Relaxed crystal structures

KTiSiO4F (Pna21), relaxed in r2SCAN:
{"group": "Pna2_1", "cell": {"a": 13.012, "b": 6.356, "c": 10.796}, "sites": [["K", "4a", 0.3715, 0.766, 0.688], ["K", "4a", 0.1082, 0.6908, 0.9219], ["Ti", "4a", 0.401, 0.4914, -0.0204], ["Ti", "4a", 0.2478, 0.2482, 0.7275], ["Si", "4a", 0.5005, 0.3166, 0.7281], ["Si", "4a", 0.1869, 0.4946, 0.4754], ["O", "4a", 0.4895, 0.4748, 0.8466], ["O", "4a", 0.5088, 0.4712, 0.6067], ["O", "4a", 0.3963, 0.1818, 0.7118], ["O", "4a", 0.6054, 0.1818, 0.7416], ["O", "4a", 0.1154, 0.2901, 0.4484], ["O", "4a", 0.1184, 0.7032, 0.5023], ["O", "4a", 0.2587, 0.5382, 0.353], ["O", "4a", 0.2627, 0.4419, 0.5917], ["F", "4a", 0.2217, 0.9693, 0.3474], ["F", "4a", 0.2236, 0.0292, 0.6004]]}

KMgCrO4F (Pna21), relaxed in r2SCAN:
{"group": "Pna2_1", "cell": {"a": 13.371, "b": 6.671, "c": 11.04}, "sites": [["K", "4a", 0.357, 0.7726, 0.69], ["K", "4a", 0.1088, 0.706, 0.9321], ["Mg", "4a", 0.3734, 0.5067, -0.0281], ["Mg", "4a", 0.2478, 0.257, 0.7235], ["Cr", "4a", 0.4995, 0.3324, 0.722], ["Cr", "4a", 0.1843, 0.5047, 0.4699], ["O", "4a", 0.4831, 0.4897, 0.8347], ["O", "4a", 0.5117, 0.4646, 0.5977], ["O", "4a", 0.4007, 0.1884, 0.7058], ["O", "4a", 0.5975, 0.1919, 0.7448], ["O", "4a", 0.109, 0.3146, 0.4448], ["O", "4a", 0.1193, 0.7048, 0.4966], ["O", "4a", 0.2555, 0.5313, 0.3498], ["O", "4a", 0.2598, 0.4584, 0.5838], ["F", "4a", 0.2262, 0.98, 0.3401], ["F", "4a", 0.231, 0.0494, 0.5935]]}

KZnCrO4F (Pna21), relaxed in r2SCAN:
{"group": "Pna2_1", "cell": {"a": 13.308, "b": 6.65, "c": 11.088}, "sites": [["K", "4a", 0.3579, 0.771, 0.69], ["K", "4a", 0.1103, 0.7011, 0.9319], ["Zn", "4a", 0.3772, 0.508, -0.0289], ["Zn", "4a", 0.2486, 0.2571, 0.7223], ["Cr", "4a", 0.5007, 0.3324, 0.7218], ["Cr", "4a", 0.1844, 0.5058, 0.4687], ["O", "4a", 0.4861, 0.4901, 0.8347], ["O", "4a", 0.5107, 0.4656, 0.5976], ["O", "4a", 0.4013, 0.1874, 0.7085], ["O", "4a", 0.5995, 0.19, 0.7416], ["O", "4a", 0.1074, 0.3164, 0.4442], ["O", "4a", 0.1195, 0.7075, 0.4962], ["O", "4a", 0.2558, 0.5334, 0.3486], ["O", "4a", 0.2607, 0.4554, 0.5817], ["F", "4a", 0.2274, 0.9934, 0.3371], ["F", "4a", 0.236, 0.0405, 0.5892]]}

KCaCrO4F (Pna21), relaxed in r2SCAN:
{"group": "Pna2_1", "cell": {"a": 14.266, "b": 7.184, "c": 11.497}, "sites": [["K", "4a", 0.3447, 0.7557, 0.685], ["K", "4a", 0.1077, 0.7258, 0.9474], ["Ca", "4a", 0.3665, 0.5218, -0.0209], ["Ca", "4a", 0.2576, 0.2482, 0.7427], ["Cr", "4a", 0.4969, 0.3732, 0.7132], ["Cr", "4a", 0.1914, 0.4904, 0.462], ["O", "4a", 0.4725, 0.516, 0.8206], ["O", "4a", 0.4967, 0.4945, 0.5914], ["O", "4a", 0.4166, 0.211, 0.7021], ["O", "4a", 0.5987, 0.2762, 0.7314], ["O", "4a", 0.103, 0.3449, 0.4571], ["O", "4a", 0.1563, 0.707, 0.456], ["O", "4a", 0.2569, 0.4578, 0.3463], ["O", "4a", 0.256, 0.4531, 0.5775], ["F", "4a", 0.239, 1.0239, 0.3344], ["F", "4a", 0.258, 0.0439, 0.5918]]}

KCaCrO4F (P21/c), relaxed in r2SCAN:
{"group": "P2_1/c", "cell": {"a": 9.7, "b": 7.93, "c": 6.963, "beta": 107.89}, "sites": [["K", "4e", 0.1096, 0.1458, 0.3873], ["Ca", "4e", 0.4994, 0.6554, 0.1942], ["Cr", "4e", 0.2227, 0.5638, 0.4569], ["O", "4e", 0.2649, 0.4262, 0.6444], ["O", "4e", 0.1416, 0.4627, 0.2514], ["O", "4e", 0.377, 0.6514, 0.4436], ["O", "4e", 0.1149, 0.7059, 0.4942], ["F", "4e", 0.4276, 0.3888, 0.0961]]}

KCuCrO4F (Pna21), relaxed in r2SCAN:
{"group": "Pna2_1", "cell": {"a": 13.13, "b": 6.754, "c": 10.716}, "sites": [["K", "4a", 0.3612, 0.7651, 0.69], ["K", "4a", 0.1122, 0.6989, 0.9337], ["Cu", "4a", 0.3804, 0.5028, -0.0194], ["Cu", "4a", 0.2515, 0.2517, 0.7302], ["Cr", "4a", 0.5035, 0.324, 0.7343], ["Cr", "4a", 0.1814, 0.5043, 0.481], ["O", "4a", 0.4871, 0.4749, 0.8547], ["O", "4a", 0.516, 0.4643, 0.6088], ["O", "4a", 0.4038, 0.1805, 0.7132], ["O", "4a", 0.6029, 0.1826, 0.7557], ["O", "4a", 0.1033, 0.3249, 0.4446], ["O", "4a", 0.1165, 0.6953, 0.5241], ["O", "4a", 0.2546, 0.5531, 0.3576], ["O", "4a", 0.2619, 0.4349, 0.594], ["F", "4a", 0.22, -0.0061, 0.3502], ["F", "4a", 0.2312, 0.0306, 0.5948]]}

KCaCrO4F (C2/c), relaxed in r2SCAN:
{"group": "C2/c", "cell": {"a": 7.34, "b": 9.797, "c": 7.958, "beta": 113.15}, "sites": [["K", "4e", 0, 0.3373, 0.25], ["Ca", "4a", 0, 0, 0], ["Cr", "4e", 0, 0.6849, 0.25], ["O", "8f", 0.0976, 0.2184, 0.6378], ["O", "8f", 0.1695, 0.4145, 0.8945], ["F", "4e", 0, 0.0835, 0.25]]}

KMnCrO4F (Pna21), relaxed in r2SCAN:
{"group": "Pna2_1", "cell": {"a": 13.342, "b": 6.654, "c": 11.187}, "sites": [["K", "4a", 0.3599, 0.7698, 0.69], ["K", "4a", 0.1099, 0.7035, 0.9311], ["Mn", "4a", 0.3826, 0.5039, -0.0291], ["Mn", "4a", 0.2479, 0.2541, 0.7223], ["Cr", "4a", 0.4997, 0.3311, 0.7214], ["Cr", "4a", 0.1842, 0.5031, 0.4696], ["O", "4a", 0.486, 0.4891, 0.8349], ["O", "4a", 0.5087, 0.4667, 0.5976], ["O", "4a", 0.3993, 0.1859, 0.7068], ["O", "4a", 0.5998, 0.1889, 0.7411], ["O", "4a", 0.1083, 0.3106, 0.4427], ["O", "4a", 0.1177, 0.7051, 0.498], ["O", "4a", 0.2563, 0.5342, 0.3498], ["O", "4a", 0.2604, 0.4526, 0.5833], ["F", "4a", 0.2266, 0.9916, 0.3394], ["F", "4a", 0.2329, 0.0352, 0.5899]]}

KScVO4F (Pna21), relaxed in r2SCAN:
{"group": "Pna2_1", "cell": {"a": 13.694, "b": 6.792, "c": 11.343}, "sites": [["K", "4a", 0.3633, 0.7658, 0.69], ["K", "4a", 0.105, 0.7263, 0.9286], ["Sc", "4a", 0.3873, 0.4959, -0.0267], ["Sc", "4a", 0.2467, 0.25, 0.7241], ["V", "4a", 0.4974, 0.323, 0.7194], ["V", "4a", 0.1862, 0.4962, 0.4702], ["O", "4a", 0.4824, 0.4843, 0.8338], ["O", "4a", 0.5051, 0.4642, 0.5945], ["O", "4a", 0.3967, 0.177, 0.7047], ["O", "4a", 0.6004, 0.1867, 0.7379], ["O", "4a", 0.1122, 0.2999, 0.4421], ["O", "4a", 0.1189, 0.7002, 0.4974], ["O", "4a", 0.2588, 0.5273, 0.3484], ["O", "4a", 0.2632, 0.447, 0.5858], ["F", "4a", 0.2252, 0.974, 0.3435], ["F", "4a", 0.2265, 0.036, 0.594]]}

KZnCrO4F (C2/c), relaxed in r2SCAN:
{"group": "C2/c", "cell": {"a": 7.042, "b": 9.317, "c": 7.377, "beta": 113.94}, "sites": [["K", "4e", 0, 0.3346, 0.25], ["Zn", "4a", 0, 0, 0], ["Cr", "4e", 0, 0.6917, 0.25], ["O", "8f", 0.0903, 0.2058, 0.6204], ["O", "8f", 0.185, 0.4126, 0.8997], ["F", "4e", 0, 0.0653, 0.25]]}

KZnCrO4F (P-1), relaxed in r2SCAN:
{"group": "P-1", "cell": {"a": 5.833, "b": 5.693, "c": 7.378, "alpha": 79.77, "beta": 109.03, "gamma": 74.39}, "sites": [["K", "2i", 0.3237, 0.3435, 0.302], ["Zn", "1a", 0, 0, 0], ["Zn", "1b", 0, 0, 0.5], ["Cr", "2i", 0.6788, 0.6917, 0.2117], ["O", "2i", 0.3069, 0.1006, 0.6594], ["O", "2i", 0.1454, 0.2891, 0.9222], ["O", "2i", 0.6239, 0.251, 0.9309], ["O", "2i", 0.2078, 0.5956, 0.6306], ["F", "2i", 0.1339, -0.0122, 0.2882]]}
